Relaxed crystal structures

Fe2VGa (Fm-3m), relaxed in LDA:
{"group": "Fm-3m", "cell": {"a": 5.589}, "sites": [["Fe", "8c", 0.25, 0.25, 0.25], ["V", "4a", 0, 0, 0], ["Ga", "4b", 0.5, 0.5, 0.5]]}
